Relaxed crystal structures

Ni5O6 (P4/mmm), relaxed in r2SCAN:
{"group": "P4/mmm", "cell": {"a": 2.909, "c": 12.155}, "sites": [["O", "1a", 0, 0, 0], ["Ni", "2g", 0, 0, 0.1467], ["O", "2h", 0.5, 0.5, 0.1688], ["O", "2g", 0, 0, 0.3277], ["Ni", "2h", 0.5, 0.5, 0.3288], ["Ni", "1b", 0, 0, 0.5], ["O", "1d", 0.5, 0.5, 0.5]]}

Ni4O5 (P-3m1), relaxed in r2SCAN:
{"group": "P-3m1", "cell": {"a": 3.028, "c": 11.548}, "sites": [["O", "1a", 0, 0, 0], ["Ni", "2d", "1/3", "2/3", 0.1041], ["O", "2d", "2/3", "1/3", 0.1866], ["Ni", "2d", "2/3", "1/3", 0.3467], ["O", "2d", "1/3", "2/3", 0.3967]]}

La2O3 (R-3m), relaxed in r2SCAN:
{"group": "R-3m", "cell": {"a": 3.802, "c": 23.33}, "sites": [["La", "6c", 0, 0, 0.4009], ["O", "6c", 0, 0, 0.2358], ["O", "3a", 0, 0, 0]]}

Ni4O5 (P-3m1), relaxed in r2SCAN:
{"group": "P-3m1", "cell": {"a": 2.894, "c": 11.49}, "sites": [["O", "1a", 0, 0, 0], ["Ni", "2d", "1/3", "2/3", 0.106], ["O", "2d", "2/3", "1/3", 0.212], ["Ni", "2c", 0, 0, 0.3235], ["O", "2d", "1/3", "2/3", 0.3973]]}

La4Ni2O9 (C222), relaxed in r2SCAN:
{"group": "C222", "cell": {"a": 5.627, "b": 12.476, "c": 5.432}, "sites": [["La", "8l", 0.7479, 0.107, 0.2388], ["Ni", "4k", 0.25, 0.25, 0.2629], ["O", "2a", 0, 0, 0], ["O", "8l", 0.3159, 0.0946, 0.286], ["O", "4g", 0, 0.2437, 0], ["O", "4h", 0, 0.2262, 0.5]]}

La4O5 (P-3m1), relaxed in r2SCAN:
{"group": "P-3m1", "cell": {"a": 3.982, "c": 12.819}, "sites": [["O", "1a", 0, 0, 0], ["La", "2d", "1/3", "2/3", 0.1155], ["O", "2d", "2/3", "1/3", 0.1651], ["O", "2d", "1/3", "2/3", 0.3069], ["La", "2d", "2/3", "1/3", 0.3557]]}

La3O4 (P-3m1), relaxed in PBEsol:
{"group": "P-3m1", "cell": {"a": 3.935, "c": 18.68}, "sites": [["O", "2d", "1/3", "2/3", 0.0473], ["La", "2d", "2/3", "1/3", 0.0817], ["O", "2c", 0, 0, 0.1602], ["La", "2d", "1/3", "2/3", 0.2384], ["O", "2d", "2/3", "1/3", 0.2728], ["O", "2d", "1/3", "2/3", 0.369], ["La", "2d", "2/3", "1/3", 0.402]]}
